Relaxed structures from a DFT study of the aqueous cleavage of the Si-O bond of Si(OSiH3)2(CH3)-OSiH3 (a cluster model of a low-k organosilicate) by HF2⁻ with NH4⁺; 3 further explicit waters, its parts already together

They can include metastable forms and fragments. Learned potentials proposed many of the starting structures.

The reactants' complex (1 C, 2 F, 23 H, 1 N, 6 O and 4 Si atoms, singlet), relaxed in B3LYP-D4 in a continuum of water:
37
pbc="F F F"
C 1.221 -2.835 1.926
Si 0.716 -1.481 0.793
O 0.514 -0.059 1.586
Si 1.286 0.973 2.629
O 1.804 -1.219 -0.392
Si 2.525 -1.797 -1.758
O -0.721 -1.796 0.062
Si -2.171 -2.563 0.309
F -2.885 1.456 -1.51
F -2.39 3.679 -1.882
N 1.089 1.901 -1.365
O -0.782 -0.001 -2.225
O -2.029 1.301 1.056
O -0.567 3.546 0.218
H 1.343 -3.777 1.368
H 2.178 -2.596 2.415
H 0.461 -2.991 2.71
H 2.078 0.191 3.606
H 0.248 1.767 3.321
H 2.181 1.867 1.858
H 3.743 -2.556 -1.389
H 2.892 -0.637 -2.602
H 1.587 -2.681 -2.489
H -3.12 -2.042 -0.698
H -2.661 -2.277 1.678
H -1.991 -4.023 0.137
H -2.633 2.658 -1.727
H 0.548 2.546 -0.737
H 1.468 2.43 -2.156
H 1.865 1.479 -0.846
H 0.441 1.15 -1.717
H -0.778 -0.701 -1.548
H -1.598 0.52 -2.024
H -1.27 0.694 1.107
H -2.361 1.239 0.131
H -1.167 3.808 -0.511
H -1.069 2.826 0.666

The products' complex (1 C, 2 F, 23 H, 1 N, 6 O and 4 Si atoms, singlet), relaxed in B3LYP-D4 in a continuum of water:
37
pbc="F F F"
C -0.675 1.932 -1.824
Si -0.383 2.249 -0.046
O -1.533 1.616 0.893
Si -2.327 1.115 2.244
O 1.097 1.742 0.418
Si 2.05 1.444 1.749
O -0.027 -1.382 1.345
Si 0.093 -2.132 2.809
F -0.407 3.849 0.224
F -0.156 -2.189 -2.5
N -1.954 -1.524 -0.734
O 1.133 -0.4 -3.867
O 1.641 -1.907 -0.598
O 2.672 0.439 -1.744
H -1.668 2.305 -2.119
H -0.631 0.853 -2.031
H 0.087 2.433 -2.44
H -1.365 0.844 3.336
H -3.269 2.179 2.664
H -3.078 -0.116 1.913
H 3.032 2.546 1.868
H 1.208 1.387 2.963
H 2.756 0.164 1.54
H 1.03 -1.416 3.712
H 0.57 -3.531 2.649
H -1.259 -2.133 3.416
H 0.989 -2.086 -1.328
H -2.406 -0.63 -0.947
H -1.282 -1.797 -1.52
H -1.397 -1.44 0.141
H -2.677 -2.241 -0.616
H 0.584 -1.079 -3.381
H 0.501 0.265 -4.176
H 2.113 -1.099 -0.906
H 0.678 -1.552 0.642
H 2.121 0.243 -2.542
H 2.137 1.048 -1.207

An intermediate (1 C, 2 F, 23 H, 1 N, 6 O and 4 Si atoms, singlet), relaxed in B3LYP-D4 in a continuum of water:
37
pbc="F F F"
C 1.805 1.95 -0.644
Si 1.548 0.232 0.046
O 2.591 -1.024 -0.341
Si 3.954 -1.652 0.324
O 0.512 -0.258 -1.359
Si 0.925 -1.294 -2.569
O 0.239 -0.083 1.073
Si 0.057 0.242 2.685
F 2.529 0.567 1.489
F -3.418 -0.369 -1.076
N -1.694 -1.953 0.219
O -1.836 2.677 0.437
O -3.754 0.918 1.24
O -1.599 1.13 -1.639
H 0.832 2.435 -0.819
H 2.41 2.601 0.002
H 2.299 1.876 -1.627
H 5.048 -0.652 0.399
H 4.39 -2.76 -0.562
H 3.705 -2.203 1.679
H 0.991 -2.706 -2.118
H 2.203 -0.931 -3.231
H -0.159 -1.198 -3.584
H 0.915 -0.617 3.534
H -1.361 -0.076 2.991
H 0.302 1.669 2.996
H -2.231 3.545 0.262
H -2.423 -1.43 -0.332
H -2.11 -2.313 1.084
H -0.918 -1.295 0.453
H -1.335 -2.743 -0.325
H -2.408 0.476 -1.447
H -2.562 2.131 0.84
H -3.708 0.386 0.406
H -3.386 0.341 1.927
H -1.624 1.808 -0.882
H -0.731 0.576 -1.531
